Relaxed structures: Fm-3m Pt(110) on Cmc21 Ge2ON2(110)

8 cells of Pt(110) on 3 of Ge2ON2(110), with [1-10] along [1-10]; the film is strained by −1.8% and −2.6% in the plane and +4.2% along its normal. The learned potential PET-MAD placed the film on the substrate, for up to three pairs of terminations. DFT then relaxed up to 6 Å on each side of the interface, with the rest of the substrate held and the rest of the film rigid, and the same atoms of each slab alone.

The interface (Ge48N48O24Pt72), relaxed in r2SCAN+rVV10:
192
Lattice="0 5.4668 0 -15.3273 0 0 0 0 44.8" pbc="T T F"
N -14.592 2.428 6.807
N -9.483 2.428 6.807
N -4.374 2.428 6.807
Ge -12.966 2.766 7.234
Ge -7.857 2.766 7.234
Ge -2.748 2.766 7.234
O -12.248 4.341 7.244
O -7.139 4.341 7.244
O -2.03 4.341 7.244
N -11.974 1.556 8.081
N -6.865 1.556 8.081
N -1.756 1.556 8.081
Ge -15.279 1.735 8.312
Ge -10.17 1.735 8.312
Ge -5.061 1.735 8.312
Ge -12.754 5.447 8.559
Ge -7.645 5.447 8.559
Ge -2.536 5.447 8.559
N -14.547 0.107 8.815
N -9.438 0.107 8.815
N -4.329 0.107 8.815
O -14.951 2.779 9.729
O -9.842 2.779 9.729
O -4.733 2.779 9.729
Ge -15.309 4.463 10.066
Ge -10.199 4.463 10.066
Ge -5.09 4.463 10.066
N -11.994 4.806 10.085
N -6.885 4.806 10.085
N -1.776 4.806 10.085
N -14.55 4.809 11.695
N -9.441 4.809 11.695
N -4.332 4.809 11.695
Ge -12.757 5.132 11.721
Ge -7.648 5.132 11.721
Ge -2.538 5.132 11.721
O -12.311 1.32 12.126
O -7.202 1.32 12.126
O -2.093 1.32 12.126
N -11.995 4.025 12.965
N -6.886 4.025 12.965
N -1.777 4.025 12.965
Ge -15.311 4.192 13.242
Ge -10.202 4.192 13.242
Ge -5.093 4.192 13.242
Ge -12.757 2.423 13.425
Ge -7.648 2.423 13.425
Ge -2.538 2.423 13.425
N -14.55 2.591 13.702
N -9.441 2.591 13.702
N -4.332 2.591 13.702
O -14.866 5.295 14.54
O -9.757 5.295 14.54
O -4.647 5.295 14.54
Ge -15.311 1.484 14.946
Ge -10.202 1.484 14.946
Ge -5.093 1.484 14.946
N -11.995 1.806 14.972
N -6.886 1.806 14.972
N -1.777 1.806 14.972
N -14.55 1.789 16.584
N -9.441 1.789 16.584
N -4.332 1.789 16.584
Ge -12.757 2.111 16.61
Ge -7.648 2.111 16.61
Ge -2.538 2.111 16.61
O -12.311 3.766 17.015
O -7.202 3.766 17.015
O -2.093 3.766 17.015
N -11.995 1.004 17.854
N -6.886 1.004 17.854
N -1.777 1.004 17.854
Ge -15.311 1.171 18.131
Ge -10.202 1.171 18.131
Ge -5.093 1.171 18.131
Ge -12.757 4.87 18.314
Ge -7.648 4.87 18.314
Ge -2.538 4.87 18.314
N -14.55 5.037 18.591
N -9.441 5.037 18.591
N -4.332 5.037 18.591
O -14.866 2.275 19.429
O -9.757 2.275 19.429
O -4.647 2.275 19.429
Ge -15.311 3.93 19.835
Ge -10.202 3.93 19.835
Ge -5.093 3.93 19.835
N -1.779 4.216 19.836
N -6.891 4.234 19.855
N -11.994 4.266 19.878
N -14.553 4.232 21.489
N -9.442 4.223 21.475
N -4.335 4.302 21.455
Ge -12.754 4.551 21.53
Ge -7.645 4.56 21.491
Ge -2.533 4.595 21.452
O -2.047 0.79 21.735
O -7.207 0.757 21.837
O -12.384 0.75 21.942
N -6.878 3.47 22.749
N -1.808 3.483 22.708
N -11.995 3.419 22.786
Ge -2.571 1.848 23.044
Ge -10.184 3.522 22.988
Ge -5.075 3.575 22.954
Ge -0.019 3.604 23.012
Ge -7.559 1.824 23.194
N -4.389 1.906 23.164
Ge -12.806 1.822 23.296
N -9.368 1.938 23.407
N -14.631 1.983 23.456
O -9.632 4.599 24.309
O -4.574 4.594 24.343
O -14.997 4.695 24.394
Ge -10.192 0.789 24.538
Ge -4.93 0.895 24.628
N -1.999 1.142 24.61
N -11.991 0.996 24.696
Ge -0.187 0.951 24.733
N -6.731 1.138 24.668
Pt -3.279 1.375 26.238
Pt -3.328 4.059 26.348
Pt -11.126 1.448 26.593
Pt -7.288 1.388 26.558
Pt -7.232 4.114 26.631
Pt -11.073 4.146 26.695
Pt -14.861 4.161 26.728
Pt -14.844 1.436 26.872
Pt -5.213 0.033 27.789
Pt -5.209 2.753 27.763
Pt -1.551 0.052 27.946
Pt -9.131 2.795 27.934
Pt -1.58 2.805 27.897
Pt -9.117 0.048 27.96
Pt -12.937 0.06 28.1
Pt -12.938 2.83 28.07
Pt -3.413 1.439 29.347
Pt -7.128 1.451 29.304
Pt -10.997 1.46 29.433
Pt -7.133 4.18 29.415
Pt -3.424 4.173 29.354
Pt -14.929 1.463 29.524
Pt -14.931 4.188 29.466
Pt -10.986 4.194 29.512
Pt -5.274 0.091 30.836
Pt -9.063 2.809 30.842
Pt -5.276 2.808 30.83
Pt -12.943 0.093 30.901
Pt -9.063 0.102 30.855
Pt -1.517 0.086 30.867
Pt -12.948 2.822 30.881
Pt -1.517 2.825 30.85
Pt -14.865 1.449 32.311
Pt -11.034 1.449 32.311
Pt -7.202 1.449 32.311
Pt -3.37 1.449 32.311
Pt -14.865 4.182 32.311
Pt -11.034 4.182 32.311
Pt -7.202 4.182 32.311
Pt -3.37 4.182 32.311
Pt -12.95 0.082 33.742
Pt -9.118 0.082 33.742
Pt -5.286 0.082 33.742
Pt -1.455 0.082 33.742
Pt -12.95 2.815 33.742
Pt -9.118 2.815 33.742
Pt -5.286 2.815 33.742
Pt -1.455 2.815 33.742
Pt -14.866 1.448 35.201
Pt -11.034 1.448 35.201
Pt -7.202 1.448 35.201
Pt -3.37 1.448 35.201
Pt -14.866 4.182 35.201
Pt -11.034 4.182 35.201
Pt -7.202 4.182 35.201
Pt -3.37 4.182 35.201
Pt -12.947 0.08 36.709
Pt -9.115 0.08 36.709
Pt -5.283 0.08 36.709
Pt -1.451 0.08 36.709
Pt -12.947 2.813 36.709
Pt -9.115 2.813 36.709
Pt -5.283 2.813 36.709
Pt -1.451 2.813 36.709
Pt -14.862 1.445 37.991
Pt -11.03 1.445 37.991
Pt -7.198 1.445 37.991
Pt -3.367 1.445 37.991
Pt -14.862 4.179 37.991
Pt -11.03 4.179 37.991
Pt -7.198 4.179 37.991
Pt -3.367 4.179 37.991

The strained slab of Fm-3m Pt(110) alone (Pt72), relaxed in r2SCAN+rVV10:
72
Lattice="0 5.4668 0 -15.3273 0 0 0 0 25.6" pbc="T T F"
Pt -14.863 1.435 7.151
Pt -11.031 1.435 7.151
Pt -7.199 1.435 7.151
Pt -3.367 1.435 7.151
Pt -14.863 4.169 7.151
Pt -11.031 4.169 7.151
Pt -7.199 4.169 7.151
Pt -3.367 4.169 7.151
Pt -12.947 0.069 8.432
Pt -9.115 0.069 8.432
Pt -5.283 0.069 8.432
Pt -1.452 0.069 8.432
Pt -12.947 2.802 8.432
Pt -9.115 2.802 8.432
Pt -5.283 2.802 8.432
Pt -1.452 2.802 8.432
Pt -14.863 1.435 9.941
Pt -11.031 1.435 9.941
Pt -7.2 1.435 9.941
Pt -3.368 1.435 9.941
Pt -14.863 4.169 9.941
Pt -11.031 4.169 9.941
Pt -7.2 4.169 9.941
Pt -3.368 4.169 9.941
Pt -12.948 0.069 11.355
Pt -9.116 0.069 11.355
Pt -5.284 0.069 11.355
Pt -1.452 0.069 11.355
Pt -12.948 2.802 11.355
Pt -9.116 2.802 11.355
Pt -5.284 2.802 11.355
Pt -1.452 2.802 11.355
Pt -14.864 1.436 12.804
Pt -11.032 1.436 12.804
Pt -7.2 1.436 12.804
Pt -3.368 1.436 12.804
Pt -14.864 4.17 12.804
Pt -11.032 4.17 12.804
Pt -7.2 4.17 12.804
Pt -3.368 4.17 12.804
Pt -12.948 0.069 14.236
Pt -9.117 0.069 14.236
Pt -5.285 0.069 14.236
Pt -1.453 0.069 14.236
Pt -12.948 2.802 14.236
Pt -9.117 2.802 14.236
Pt -5.285 2.802 14.236
Pt -1.453 2.802 14.236
Pt -14.864 1.435 15.694
Pt -11.033 1.435 15.694
Pt -7.201 1.435 15.694
Pt -3.369 1.435 15.694
Pt -14.864 4.169 15.694
Pt -11.033 4.169 15.694
Pt -7.201 4.169 15.694
Pt -3.369 4.169 15.694
Pt -12.945 0.067 17.202
Pt -9.114 0.067 17.202
Pt -5.282 0.067 17.202
Pt -1.45 0.067 17.202
Pt -12.945 2.8 17.202
Pt -9.114 2.8 17.202
Pt -5.282 2.8 17.202
Pt -1.45 2.8 17.202
Pt -14.86 1.432 18.484
Pt -11.029 1.432 18.484
Pt -7.197 1.432 18.484
Pt -3.365 1.432 18.484
Pt -14.86 4.166 18.484
Pt -11.029 4.166 18.484
Pt -7.197 4.166 18.484
Pt -3.365 4.166 18.484
